Relaxed structures from a DFT study of the reaction Si-O + H2O → Si-OH + H-O of one molecule with one Si-O bond in borophosphosilicate glass with three B and two P to 14 Si (modelled as Si28B6P4O75)

They can include metastable forms, forms that only their symmetry keeps from distorting, and reference structures, such as a clean host or a free molecule. Many lattices were held, and may come from another functional. Learned potentials proposed many of the starting structures, and made any amorphous part.

A cell of the film with the gas or its products, at a minimum along the reaction's path (6 B, 2 H, 76 O, 4 P and 28 Si atoms), relaxed in r2SCAN+rVV10:
116
Lattice="11.586 -0.1033 0.2494 -0.1051 11.793 0.2544 0.2481 0.2535 11.7058" pbc="T T T"
Si 7.323 2.323 0.431
O -0.04 9.574 0.436
O 8.418 1.113 0.453
O 0.283 6.648 0.718
Si 1.868 6.912 0.673
O 9.51 7.862 0.789
O 2.14 8.535 0.832
O 1.842 11.002 0.986
O 5.934 1.731 1.054
Si 5.443 10.297 1.177
O 7.044 10.598 1.228
O 7.81 3.566 1.323
B 5.941 7.608 1.295
Si 10.393 6.755 1.569
O 5.209 8.746 1.557
O 0.06 0.898 1.722
O 9.575 5.43 1.822
O 2.678 6.177 1.879
Si 1.417 0.084 2.006
O 2.562 1.15 2.318
O 6.205 6.78 2.349
O 4.778 11.298 2.271
Si 5.522 0.957 2.415
O 10.052 2.866 2.434
Si 8.952 4.045 2.36
Si 10.512 1.412 2.944
O 9.334 0.288 2.997
O 10.734 7.555 2.983
B 3.17 1.811 3.334
O 4.528 1.866 3.323
O 6.796 0.789 3.362
Si 2.738 6.359 3.495
O 1.046 10.879 3.51
O 8.3 4.309 3.807
O 1.471 7.412 3.766
Si 5.759 7.062 3.896
O 4.128 6.994 3.982
Si 8.117 0.248 4.064
P 11.524 6.982 4.167
O 2.467 2.431 4.321
O 2.455 5.035 4.352
O 11.279 5.537 4.358
O 6.209 8.526 4.38
O 10.995 1.599 4.506
B 1.576 10.703 4.748
O 6.488 5.976 4.817
O 7.806 10.541 4.873
O 2.878 11.006 5.005
Si 7.526 4.772 5.148
Si 2.779 3.727 5.245
O 8.506 1.269 5.265
O 11.057 7.889 5.311
Si 6.602 9.643 5.463
O 6.66 3.514 5.661
O 4.316 3.816 5.709
O 0.775 10.206 5.743
O 5.338 10.616 5.731
Si 9.982 1.677 5.782
H 11.044 5.391 5.762
B 5.442 3.099 6.056
Si 0.255 8.779 6.246
O 8.583 5.22 6.278
Si 3.828 10.635 6.285
O 1.797 3.636 6.546
O 10.08 3.062 6.56
O 1.497 7.869 6.725
O 5.361 1.957 6.795
O 10.878 5.471 6.778
O 7.058 8.945 6.847
O 10.385 0.503 6.852
O 3.478 9.181 6.885
H 0.129 5.585 7.02
Si 9.532 4.372 7.386
B 2.64 8.253 7.403
O 3.629 11.747 7.418
O 0.886 1.343 7.613
O 10.734 8.802 7.619
Si 4.391 1.251 7.869
Si 1.742 2.708 7.886
P 11.043 0.72 8.258
O 3.207 2.247 8.322
O 8.23 3.816 8.264
Si 7.286 9.303 8.403
O 2.93 7.639 8.567
O 8.698 10.079 8.604
Si 10.244 9.712 8.833
O 5.733 4.268 8.95
O 10.428 4.556 8.855
O 6.068 10.234 8.917
O 11.187 11.035 8.945
O 3.509 5.126 8.991
O 0.958 5.896 9.024
O 0.999 3.469 9.093
O 5.217 0.828 9.179
O 10.312 1.519 9.228
B 4.853 5.257 9.254
O 7.365 7.955 9.272
Si 2.497 6.336 9.406
Si 7.29 4.142 9.496
P 11.646 4.547 9.779
O 5.258 6.437 9.839
Si 5.91 11.38 10.057
O 7.663 5.558 10.236
O 10.511 8.878 10.18
Si 6.753 6.888 10.306
O 2.054 10.145 10.394
O 7.405 11.803 10.51
O 7.279 3.003 10.626
O 2.65 6.631 10.977
O 11.367 4.559 11.203
O 5.145 10.83 11.382
Si 10.363 9.386 11.697
O 9.55 10.758 11.728
O 6.643 7.575 11.754
P 1.726 10.023 11.804
Si 8.24 11.668 11.889

A cell of the film with the gas or its products, at a minimum along the reaction's path (6 B, 2 H, 76 O, 4 P and 28 Si atoms), relaxed in r2SCAN+rVV10:
116
Lattice="11.586 -0.1033 0.2494 -0.1051 11.793 0.2544 0.2481 0.2535 11.7058" pbc="T T T"
O -0.065 9.566 0.265
O 8.423 1.051 0.392
Si 7.341 2.272 0.371
Si 1.857 6.958 0.747
O 1.783 11.065 0.691
O 2.113 8.594 0.78
O 5.95 1.645 0.951
O 0.287 6.664 0.95
O 9.569 7.87 1.004
Si 5.374 10.268 1.23
O 7.809 3.501 1.288
O 6.975 10.568 1.256
B 5.897 7.622 1.37
O 5.124 8.729 1.634
O 0.055 0.865 1.672
Si 1.453 0.074 1.793
O 9.597 5.345 1.808
Si 10.391 6.719 1.804
O 2.75 6.257 1.895
O 2.619 1.148 2.02
Si 8.936 3.977 2.339
O 4.764 11.286 2.333
Si 5.545 0.958 2.357
O 10.019 2.784 2.438
O 6.105 6.758 2.402
Si 10.502 1.326 2.914
O 9.325 0.195 2.96
B 3.166 1.714 3.128
O 4.514 1.896 3.167
O 1.229 10.792 3.236
O 6.821 0.858 3.318
O 10.609 7.248 3.361
Si 2.701 6.134 3.522
O 8.223 4.249 3.756
O 1.384 7.066 3.897
Si 8.087 0.169 4.006
O 2.506 4.618 3.999
Si 5.642 7.016 3.953
O 4.049 6.773 4.119
O 2.428 2.092 4.197
O 5.954 8.513 4.442
O 10.984 1.482 4.477
P 11.476 6.561 4.476
B 1.475 10.556 4.55
O 11.247 5.129 4.633
O 7.658 10.46 4.743
O 6.519 6.014 4.84
Si 2.745 3.426 5.073
Si 7.509 4.775 5.093
O 2.691 10.847 5.081
O 8.513 1.086 5.279
O 0.454 10.011 5.279
Si 6.436 9.667 5.443
O 4.262 3.546 5.606
O 6.645 3.569 5.714
O 11.164 7.409 5.736
O 5.232 10.728 5.686
Si 9.983 1.56 5.752
B 5.446 3.088 6.126
O 8.645 5.239 6.168
O 1.704 3.259 6.319
H 1.256 5.309 6.344
Si 0.127 8.817 6.291
Si 3.743 10.77 6.308
O 2.062 5.846 6.404
O 9.954 2.99 6.461
H 1.744 6.722 6.669
O 10.489 0.48 6.873
O 6.903 9.022 6.851
O 3.658 0.262 6.993
O 5.479 2.12 7.085
O 1.422 8.398 7.141
Si 9.409 4.291 7.238
O 3.557 9.44 7.196
O 10.517 9.046 7.528
B 2.669 8.565 7.706
Si 1.671 2.687 7.832
O 0.867 1.262 7.911
Si 4.333 1.383 7.948
O 10.73 5.019 7.916
P 10.955 0.743 8.352
O 3.144 2.388 8.384
O 8.344 3.94 8.382
Si 7.096 9.318 8.422
O 3.05 7.712 8.676
O 8.495 10.098 8.682
O 0.868 3.701 8.799
Si 10.044 9.739 8.885
O 5.783 4.404 8.969
O 0.959 6.119 8.998
O 5.883 10.243 8.952
O 10.142 1.655 9.142
O 3.511 5.17 9.091
O 10.945 11.079 9.158
O 5.002 0.789 9.279
P 11.516 4.83 9.28
O 7.162 7.946 9.257
B 4.841 5.301 9.391
Si 2.51 6.408 9.446
Si 7.317 4.245 9.564
O 5.2 6.403 10.139
Si 5.753 11.361 10.117
O 10.301 8.783 10.17
O 2.034 10.005 10.218
O 7.67 5.635 10.342
Si 6.712 6.933 10.425
O 10.693 4.761 10.473
O 7.261 11.778 10.544
O 7.29 3.018 10.588
O 2.528 6.638 11.032
O 5.031 10.783 11.451
P 1.697 10.001 11.633
Si 10.29 9.3 11.707
O 9.439 10.655 11.725
O 6.711 7.684 11.849
Si 8.16 11.605 11.883

A cell of the film with the gas or its products, at a minimum along the reaction's path (6 B, 2 H, 76 O, 4 P and 28 Si atoms), relaxed in r2SCAN+rVV10:
116
Lattice="11.586 -0.1033 0.2494 -0.1051 11.793 0.2544 0.2481 0.2535 11.7058" pbc="T T T"
O 8.364 1.136 0.344
Si 7.27 2.34 0.296
O -0.032 9.699 0.384
O 0.329 6.783 0.66
Si 1.924 7.044 0.708
O 1.873 11.144 0.792
O 9.584 7.928 0.869
O 2.123 8.678 0.933
O 5.893 1.772 0.963
O 7.792 3.621 1.105
Si 5.386 10.317 1.125
B 5.905 7.638 1.231
O 6.981 10.637 1.2
O 5.172 8.768 1.516
O 9.68 5.372 1.59
Si 10.452 6.76 1.588
O 11.606 0.797 1.8
Si 1.409 0.147 1.85
O 2.641 6.264 1.925
O 2.504 1.239 2.232
Si 8.937 4.057 2.152
O 4.711 11.34 2.189
Si 5.482 0.992 2.326
O 9.965 2.826 2.293
O 6.049 6.747 2.253
O 9.292 0.245 2.835
Si 10.464 1.378 2.777
O 10.669 7.274 3.137
O 4.493 1.885 3.248
O 6.769 0.802 3.256
B 3.131 1.824 3.279
O 1.062 10.868 3.292
O 8.207 4.39 3.545
Si 2.675 6.356 3.537
Si 5.625 7.042 3.807
Si 8.085 0.187 3.914
O 1.343 7.244 3.936
O 4.013 7.119 3.998
O 10.969 1.547 4.331
O 2.45 2.363 4.328
O 2.565 4.954 4.283
O 6.239 8.422 4.336
P 11.422 6.672 4.36
B 1.548 10.604 4.533
O 11.24 5.241 4.576
O 6.236 5.83 4.651
O 7.749 10.477 4.692
Si 7.377 4.721 4.875
O 2.818 10.968 4.876
O 8.511 1.13 5.161
Si 2.796 3.671 5.221
O 6.668 3.383 5.427
Si 6.58 9.599 5.369
O 0.722 9.991 5.428
O 10.941 7.583 5.518
Si 9.974 1.635 5.611
O 5.293 10.553 5.599
O 4.331 3.691 5.701
B 5.483 2.997 5.963
O 8.405 5.248 6.009
Si 0.212 8.701 6.216
Si 3.78 10.63 6.15
O 9.919 3.093 6.253
O 1.808 3.665 6.516
O 10.493 0.582 6.749
O 5.491 1.911 6.784
O 7.074 8.976 6.779
O 3.402 9.213 6.799
O 1.436 7.873 6.862
Si 9.308 4.367 7.024
H 11.311 5.384 7.186
O 3.619 11.795 7.243
B 2.627 8.288 7.411
O 10.752 9.003 7.58
O 0.919 1.403 7.658
O 10.497 5.253 7.692
Si 4.411 1.234 7.778
Si 1.791 2.768 7.873
P 11.032 0.858 8.199
O 3.274 2.285 8.227
O 8.391 3.923 8.273
Si 7.311 9.322 8.336
O 3.058 7.706 8.547
O 8.675 10.174 8.54
O 5.855 4.414 8.79
Si 10.222 9.833 8.824
O 6.041 10.168 8.875
O 10.244 1.75 9.034
O 11.09 11.202 9.009
O 5.165 0.754 9.107
O 1.057 3.547 9.058
O 3.622 5.214 9.063
B 4.969 5.359 9.205
O 7.496 7.98 9.211
Si 7.351 4.221 9.443
H 10.422 4.931 9.449
O 1.163 5.966 9.381
Si 2.705 6.489 9.527
O 5.378 6.527 9.807
Si 5.87 11.326 9.998
P 0.684 4.634 10.117
O 7.74 5.596 10.244
O 10.464 8.964 10.162
Si 6.868 6.961 10.285
O 2.073 10.032 10.338
O 10.722 4.664 10.35
O 7.231 3.008 10.48
O 7.359 11.765 10.459
O 2.922 6.924 11.057
O 5.095 10.801 11.323
O 1.274 4.402 11.426
O 6.733 7.682 11.719
Si 10.369 9.435 11.701
O 9.506 10.777 11.742
P 1.742 10.079 11.753
Si 8.187 11.67 11.847

A cell of the film after the reaction (6 B, 2 H, 76 O, 4 P and 28 Si atoms), relaxed in r2SCAN+rVV10:
116
Lattice="11.586 -0.1033 0.2494 -0.1051 11.793 0.2544 0.2481 0.2535 11.7058" pbc="T T T"
Si 7.247 2.369 0.307
O 8.345 1.169 0.35
O -0.034 9.692 0.477
O 0.303 6.81 0.679
Si 1.902 7.031 0.716
O 9.552 7.945 0.893
O 2.135 8.665 0.935
O 1.876 11.14 0.851
O 5.87 1.798 0.963
Si 5.351 10.367 1.101
O 7.754 3.632 1.151
B 5.839 7.699 1.194
O 6.946 10.678 1.219
O 9.673 5.365 1.526
O 5.118 8.826 1.514
Si 10.421 6.764 1.586
O 11.599 0.804 1.838
Si 1.408 0.166 1.893
O 2.613 6.247 1.936
Si 8.938 4.074 2.148
O 5.982 6.772 2.183
O 4.656 11.388 2.152
Si 5.455 1.014 2.324
O 2.489 1.278 2.256
O 9.964 2.842 2.282
O 9.266 0.272 2.824
Si 10.444 1.397 2.793
O 10.598 7.236 3.148
O 6.735 0.774 3.253
B 3.122 1.875 3.292
O 4.486 1.921 3.257
O 1.072 10.911 3.355
Si 2.645 6.396 3.545
O 8.277 4.457 3.561
Si 5.597 7.029 3.754
Si 8.059 0.16 3.898
O 1.305 7.3 3.889
O 3.99 7.168 3.973
O 2.445 2.429 4.336
O 6.285 8.358 4.312
O 10.905 1.578 4.359
O 2.548 5.026 4.355
P 11.392 6.74 4.384
O 6.174 5.773 4.554
O 7.766 10.428 4.627
B 1.576 10.624 4.581
O 11.246 5.323 4.709
Si 7.364 4.734 4.853
O 2.877 10.89 4.889
O 8.465 1.054 5.185
O 6.682 3.354 5.336
Si 2.814 3.719 5.252
Si 6.629 9.537 5.338
O 10.909 7.73 5.477
O 0.737 10.082 5.51
Si 9.889 1.658 5.625
O 5.337 10.472 5.592
O 4.361 3.707 5.691
B 5.499 2.962 5.869
O 8.301 5.297 6.043
O 9.747 3.115 6.232
Si 0.238 8.742 6.224
Si 3.834 10.525 6.161
O 5.502 1.82 6.613
O 1.862 3.688 6.574
O 1.471 7.832 6.711
O 7.144 8.935 6.749
O 10.45 0.658 6.799
H 11.248 5.324 6.77
O 3.474 9.105 6.824
Si 9.286 4.45 7.027
O 3.685 11.674 7.272
B 2.612 8.213 7.377
O 10.594 5.269 7.489
O 0.961 1.404 7.617
Si 4.502 1.161 7.695
O 10.894 9.025 7.69
Si 1.895 2.731 7.885
O 3.374 2.208 8.148
P 11.071 0.929 8.201
O 8.433 4.04 8.337
Si 7.368 9.297 8.303
O 8.724 10.165 8.489
O 2.884 7.653 8.567
O 5.856 4.455 8.81
Si 10.259 9.878 8.864
O 6.102 10.142 8.855
O 5.325 0.766 9.014
O 10.362 1.899 9.04
O 3.605 5.211 9.074
O 11.044 11.3 9.071
O 1.306 3.382 9.214
B 4.951 5.403 9.193
O 7.549 7.968 9.195
O 1.074 5.814 9.45
Si 7.349 4.286 9.479
Si 2.598 6.417 9.543
O 5.354 6.602 9.737
H 10.522 3.338 9.815
Si 5.949 11.319 9.961
P 0.717 4.451 10.197
O 10.461 9.046 10.226
O 10.769 4.155 10.34
O 7.673 5.633 10.345
Si 6.833 7.012 10.274
O 2.018 10.074 10.376
O 7.25 3.039 10.485
O 7.438 11.724 10.456
O 2.866 6.894 11.055
O 5.12 10.849 11.276
O 1.299 4.392 11.533
O 6.66 7.794 11.672
Si 10.365 9.471 11.773
P 1.729 10.084 11.801
O 9.529 10.825 11.866
Si 8.19 11.689 11.89

A cell of the film with the gas or its products, at a minimum along the reaction's path (6 B, 2 H, 76 O, 4 P and 28 Si atoms), relaxed in r2SCAN+rVV10:
116
Lattice="11.6022 -0.2262 0.2442 -0.2275 11.764 -0.137 0.246 -0.1383 11.7051" pbc="T T T"
O 1.104 9.867 -0.006
O 5.125 7.038 0.354
O 4.823 9.71 0.414
O 8.207 10.664 0.634
O 9.728 3.517 0.711
O 2.304 3.327 0.799
Si 9.235 0.3 0.894
O 7.152 8.568 0.886
Si 10.1 5.065 0.988
O 2.279 7.923 1.172
O 4.784 0.489 1.341
P 1.699 9.264 1.282
O -0.025 5.45 1.365
B 7.859 9.609 1.42
Si 4.259 10.695 1.544
O 4.198 4.822 1.561
Si 5.13 6.138 1.703
O 2.661 10.412 1.731
P 2.876 4.062 1.911
O 6.645 5.556 1.888
O 9.035 5.737 1.984
B 0.823 5.867 2.345
O 0.502 9.344 2.29
B 7.793 6.117 2.361
O 9.352 0.721 2.479
O 2 5.184 2.588
O 8.218 9.582 2.731
O 4.641 7.047 2.942
O 5.004 10.359 2.926
O 3.266 3.164 3.131
O 0.517 6.852 3.236
O 7.686 7.07 3.34
Si 0.046 8.364 3.528
Si 8.485 8.415 3.813
O 10.058 8.145 3.891
P 8.957 0.689 3.998
O 7.387 0.822 4.017
O 9.392 2.105 4.536
Si 4.528 10.178 4.461
O 2.926 10.348 4.519
O 5.191 2.141 4.57
Si 3.694 2.743 4.642
H 6.619 6.277 4.641
Si 4.635 7.152 4.56
O 9.285 11.352 4.638
O 0.694 8.963 4.862
O 4.91 8.695 4.967
Si 6.204 1.022 5.147
O 5.791 6.173 5.149
O 2.759 1.561 5.206
O 0.193 1.899 5.21
O 3.241 6.631 5.187
O 7.851 8.675 5.269
O 5.27 11.355 5.293
O 1.15 5 5.467
O 3.573 4.039 5.607
O 10.525 4.096 5.634
Si 1.745 9.962 5.566
Si 10.436 2.483 5.741
B 11.446 5.042 5.931
Si 1.408 1.201 6.021
Si 2.657 5.338 5.952
O 1.042 11.359 5.997
H 7.308 5.663 6.425
O 8.133 6.162 6.36
O 11.022 6.273 6.403
O 6.799 1.575 6.543
Si 8.043 7.763 6.591
O 2.468 9.159 6.753
O 9.552 8.137 7.1
O 9.933 2.166 7.234
O 1.408 1.875 7.489
O 2.584 5.619 7.53
P 10.733 7.264 7.565
O 6.954 8.163 7.677
O 0.261 8.301 7.747
Si 6.778 1.302 8.139
O 4.466 8.504 8.248
Si 3.046 9.242 8.24
O 5.727 0.142 8.514
O 3.143 10.827 8.528
O 8.219 0.797 8.619
Si 9.651 1.526 8.68
O 10.189 6.392 8.765
Si 5.826 7.842 8.763
O 3.619 1.657 8.868
Si 2.075 2.134 8.943
O 6.414 2.646 8.967
O 5.667 6.244 9.008
O 10.678 0.389 9.123
Si 2.254 5.276 9.079
Si 4.286 0.233 9.225
O 2.073 3.694 9.25
O 2.186 8.632 9.464
O 0.877 5.906 9.582
O 0.293 10.542 9.593
O 9.693 2.677 9.834
B 4.805 5.53 9.805
O 3.486 5.876 9.917
O 1.278 1.306 10.085
Si 11.093 6.394 10.149
O 6.316 8.483 10.158
Si 0.884 9.201 10.219
Si 11.646 0.032 10.361
Si 6.197 3.169 10.494
O 5.218 4.42 10.454
O 11.35 7.869 10.74
O 4.397 0.084 10.828
O 7.623 3.603 11.13
O 10.226 5.626 11.246
Si 8.984 2.757 11.297
O 5.573 2.054 11.479
Si 6.027 8.347 11.725
O 10.907 0.072 11.824
B 4.992 0.87 11.775
O 8.598 1.271 11.828

A cell of the film after the reaction (6 B, 2 H, 76 O, 4 P and 28 Si atoms), relaxed in r2SCAN+rVV10:
116
Lattice="11.6022 -0.2262 0.2442 -0.2275 11.764 -0.137 0.246 -0.1383 11.7051" pbc="T T T"
O 1.148 9.864 -0.006
B 4.785 0.986 0.088
O 5.194 7.024 0.391
O 4.915 9.688 0.382
O 8.213 10.699 0.569
O 9.718 3.54 0.695
O 2.346 3.358 0.775
O 7.253 8.559 0.811
Si 9.229 0.336 0.868
Si 10.104 5.076 1.018
O 2.295 7.886 1.151
O 4.854 0.444 1.349
O 0.006 5.422 1.337
P 1.747 9.239 1.272
B 7.907 9.629 1.352
Si 4.336 10.643 1.532
O 4.244 4.826 1.579
Si 5.199 6.125 1.744
O 2.736 10.364 1.708
P 2.911 4.079 1.9
O 6.709 5.532 1.919
O 9.09 5.719 2.085
B 0.839 5.857 2.324
O 0.558 9.339 2.29
B 7.831 6.134 2.407
O 9.322 0.746 2.458
O 2.026 5.196 2.579
O 8.258 9.641 2.667
O 5.058 10.281 2.921
O 4.721 7.009 2.999
O 3.276 3.164 3.117
O 0.486 6.834 3.21
O 7.696 7.156 3.295
Si 0.062 8.358 3.509
Si 8.5 8.483 3.765
O 10.073 8.191 3.874
P 8.931 0.701 3.977
O 7.364 0.838 4.007
O 9.374 2.114 4.524
Si 4.56 10.126 4.456
O 2.954 10.289 4.488
O 5.176 2.16 4.602
Si 3.673 2.755 4.639
Si 4.648 7.105 4.619
O 9.271 11.367 4.612
O 0.714 8.917 4.858
O 4.949 8.658 5.006
Si 6.184 1.022 5.147
O 3.16 6.659 5.117
O 2.746 1.548 5.166
O 0.188 1.918 5.202
O 7.88 8.786 5.23
O 5.262 11.344 5.27
O 5.583 6.046 5.367
H 6.555 5.993 5.444
O 1.092 5.048 5.511
Si 1.764 9.937 5.536
O 3.481 4.039 5.604
O 10.473 4.108 5.608
Si 10.42 2.48 5.727
B 11.394 5.054 5.941
Si 2.625 5.381 5.941
H 8.862 5.762 5.855
O 1.036 11.336 5.919
Si 1.404 1.179 5.986
O 8.053 6.23 6.101
O 10.866 6.255 6.415
O 6.793 1.551 6.547
Si 8.044 7.814 6.507
O 2.477 9.175 6.753
O 9.512 8.163 7.138
O 9.935 2.183 7.228
O 1.423 1.805 7.472
O 2.571 5.685 7.521
P 10.694 7.282 7.587
O 6.912 8.04 7.589
O 0.264 8.282 7.703
Si 6.778 1.294 8.143
Si 3.057 9.243 8.238
O 4.471 8.497 8.257
O 5.736 0.13 8.533
O 3.151 10.824 8.548
O 8.229 0.801 8.611
Si 9.652 1.543 8.677
Si 5.816 7.772 8.729
O 10.154 6.434 8.801
O 3.631 1.657 8.877
Si 2.083 2.125 8.915
O 6.411 2.633 8.977
O 5.617 6.189 9.003
O 10.684 0.413 9.127
Si 2.223 5.285 9.054
Si 4.294 0.231 9.243
O 2.046 3.696 9.157
O 2.175 8.627 9.443
O 0.832 5.886 9.573
O 0.295 10.559 9.612
O 9.684 2.711 9.814
B 4.758 5.49 9.81
O 3.442 5.849 9.933
O 1.29 1.323 10.079
O 6.363 8.403 10.112
Si 11.077 6.41 10.179
Si 0.901 9.218 10.226
Si 11.655 0.056 10.364
Si 6.187 3.162 10.499
O 5.166 4.38 10.464
O 11.363 7.889 10.74
O 4.404 0.083 10.847
O 7.611 3.638 11.113
Si 8.973 2.794 11.278
O 10.2 5.68 11.295
O 5.61 2.034 11.501
Si 6.105 8.309 11.691
O 10.916 0.116 11.825
O 8.594 1.303 11.798

A cell of the film with the gas or its products, at a minimum along the reaction's path (6 B, 2 H, 76 O, 4 P and 28 Si atoms), relaxed in r2SCAN+rVV10:
116
Lattice="11.586 -0.1033 0.2494 -0.1051 11.793 0.2544 0.2481 0.2535 11.7058" pbc="T T T"
Si 7.3 2.381 0.426
O -0.051 9.663 0.44
O 8.393 1.172 0.458
Si 1.819 6.961 0.703
O 0.233 6.698 0.78
O 2.108 8.584 0.84
O 1.856 11.071 0.892
O 5.895 1.773 0.997
O 9.541 7.981 1.05
Si 5.415 10.333 1.245
O 7.77 3.617 1.335
O 7.011 10.659 1.287
B 5.99 7.698 1.406
O 0.049 0.923 1.681
O 5.192 8.793 1.657
Si 10.395 6.793 1.757
Si 1.418 0.109 1.941
O 9.572 5.442 1.852
O 2.626 6.2 1.88
O 2.557 1.179 2.267
O 4.764 11.36 2.319
Si 5.517 1.034 2.387
O 9.99 2.86 2.437
Si 8.916 4.069 2.379
O 6.252 6.868 2.453
Si 10.487 1.403 2.908
O 9.324 0.26 2.959
O 6.826 0.937 3.3
B 3.162 1.754 3.334
O 4.51 1.927 3.282
O 10.793 7.372 3.259
O 1.076 10.854 3.396
Si 2.724 6.187 3.499
O 8.219 4.324 3.808
Si 8.078 0.24 3.998
O 4.093 6.821 3.995
O 1.46 7.124 4.003
Si 5.694 7.088 3.979
O 2.526 4.742 4.15
H 9.143 8.398 4.322
O 2.484 2.191 4.427
P 11.53 6.614 4.419
O 10.979 1.564 4.468
O 11.247 5.187 4.476
O 5.818 8.59 4.52
O 8.43 7.869 4.702
O 7.653 10.527 4.714
B 1.496 10.607 4.667
O 6.431 6.013 4.914
Si 7.502 4.838 5.149
O 2.752 10.962 5.061
Si 2.806 3.57 5.219
O 8.503 1.16 5.267
H 8.825 7.399 5.452
Si 6.473 9.708 5.461
O 0.594 10.006 5.5
Si 9.973 1.628 5.741
O 4.339 3.722 5.7
O 11.117 7.441 5.669
O 5.301 10.814 5.743
O 6.716 3.602 5.823
B 5.489 3.16 6.201
O 8.655 5.327 6.217
Si 0.284 8.673 6.334
Si 3.791 10.809 6.309
O 9.959 3.058 6.451
O 1.803 3.577 6.494
O 10.465 0.53 6.849
O 1.639 8.046 6.899
O 6.962 9.074 6.868
O 3.665 0.239 7.071
O 5.451 2.136 7.095
O 3.569 9.424 7.09
Si 9.443 4.349 7.259
B 2.769 8.449 7.564
O 10.785 8.855 7.713
O 0.866 1.389 7.792
Si 1.69 2.797 7.907
O 10.778 5.055 7.919
Si 4.332 1.393 7.987
P 10.993 0.777 8.308
O 8.415 3.971 8.427
Si 7.214 9.379 8.425
O 3.144 2.393 8.451
O 8.663 10.089 8.618
O 3.135 7.787 8.684
O 0.852 3.725 8.935
O 5.858 4.482 8.928
O 1.074 6.148 8.88
Si 10.204 9.736 8.911
O 3.59 5.241 9.024
O 6.018 10.326 8.953
O 11.087 11.105 9.062
O 10.178 1.623 9.166
O 5.049 0.834 9.309
P 11.566 4.927 9.282
B 4.917 5.376 9.349
O 7.251 8.022 9.29
Si 2.584 6.467 9.417
Si 7.367 4.307 9.581
O 5.262 6.47 10.114
Si 5.832 11.42 10.129
O 10.395 8.899 10.28
O 7.722 5.697 10.352
Si 6.771 7.001 10.437
O 2.015 10.112 10.353
O 10.754 5.002 10.482
O 7.277 3.104 10.628
O 7.33 11.86 10.567
O 2.575 6.663 11.005
O 5.104 10.816 11.448
Si 10.321 9.43 11.801
P 1.71 10.058 11.772
O 9.502 10.804 11.791
O 6.756 7.729 11.869
Si 8.195 11.718 11.93

A cell of the film after the reaction (6 B, 2 H, 76 O, 4 P and 28 Si atoms), relaxed in r2SCAN+rVV10:
116
Lattice="11.586 -0.1033 0.2494 -0.1051 11.793 0.2544 0.2481 0.2535 11.7058" pbc="T T T"
O -0.006 9.693 0.485
O 6.341 6.837 0.599
Si 1.877 6.975 0.698
O 5.89 1.777 0.77
O 2.173 8.599 0.764
O 1.921 11.08 0.844
O 0.301 6.718 0.919
O 7.783 3.598 1.131
O 9.593 8.002 1.054
O 7.115 10.675 1.146
Si 5.537 10.296 1.181
O 0.124 1.027 1.542
O 9.562 5.436 1.722
B 6.07 7.595 1.675
O 5.367 8.778 1.688
Si 10.4 6.787 1.777
Si 1.424 0.12 1.862
O 2.783 6.287 1.87
O 2.615 1.108 2.227
Si 5.569 1.098 2.201
Si 8.868 4.072 2.226
O 4.895 11.376 2.221
O 9.952 2.875 2.353
O 9.374 0.249 2.689
Si 10.511 1.424 2.749
O 6.478 7.092 2.875
O 6.934 1.157 3.062
O 4.565 1.985 3.108
B 3.222 1.788 3.219
O 0.926 10.869 3.281
O 10.647 7.242 3.35
Si 2.803 6.283 3.502
Si 8.081 0.21 3.648
O 8.095 4.357 3.619
O 1.428 7.103 3.895
O 4.119 7.03 4.08
O 7.364 10.515 4.074
O 2.734 4.843 4.19
O 10.95 1.495 4.331
O 2.546 2.272 4.288
O 11.381 5.018 4.346
Si 5.73 7.102 4.296
P 11.531 6.466 4.39
B 1.272 10.508 4.546
O 2.487 10.868 5.045
O 8.54 0.808 5.106
Si 7.524 4.722 5.076
O 6.381 5.872 5.096
Si 2.926 3.577 5.172
O 6.074 8.424 5.162
O 0.355 9.79 5.26
Si 6.431 9.986 5.283
O 5.072 10.851 5.362
Si 9.954 1.451 5.609
O 6.83 3.416 5.728
O 4.455 3.589 5.677
O 11.176 7.157 5.732
O 8.763 5.195 6.028
B 5.603 3.043 6.188
Si 0.309 8.514 6.242
Si 3.657 10.84 6.155
O 9.84 2.861 6.347
O 1.916 3.54 6.44
O 7.336 10.121 6.627
O 10.51 0.385 6.719
O 1.793 8.097 6.679
H 7.895 10.907 6.718
O 3.647 0.364 6.807
H 7.065 7.782 6.891
Si 9.495 4.239 7.119
O 3.612 9.547 7.115
O 5.57 2.092 7.164
B 2.797 8.537 7.508
O 0.895 1.348 7.645
O 10.892 4.859 7.737
O 10.948 8.675 7.739
Si 1.757 2.732 7.833
O 7.188 7.73 7.846
Si 4.359 1.317 7.908
P 11.05 0.664 8.177
O 8.473 4.034 8.329
O 3.192 2.317 8.428
O 1.117 6.093 8.726
O 3.019 7.917 8.688
O 8.802 9.852 8.676
O 5.928 4.672 8.765
Si 7.374 9.053 8.765
O 0.936 3.659 8.879
O 3.677 5.408 8.927
Si 10.368 9.588 8.911
O 6.085 10.041 8.91
O 11.201 11.003 8.926
O 10.202 1.483 9.031
O 4.983 0.528 9.147
P 11.627 4.85 9.138
B 5.007 5.562 9.24
Si 7.401 4.399 9.449
Si 2.57 6.524 9.357
Si 5.843 11.197 10.012
O 5.357 6.614 10.057
O 10.777 4.97 10.307
O 7.774 5.715 10.326
O 7.451 8.358 10.257
O 10.643 8.825 10.305
O 1.982 10.151 10.305
O 7.235 3.134 10.421
O 7.327 11.761 10.384
Si 6.815 6.955 10.721
O 2.505 6.645 10.961
O 5.166 10.674 11.397
O 9.568 10.787 11.615
P 1.737 10.076 11.734
Si 8.245 11.697 11.719
Si 10.397 9.424 11.782
O 8.65 1.432 11.899
Si 7.547 2.634 11.905
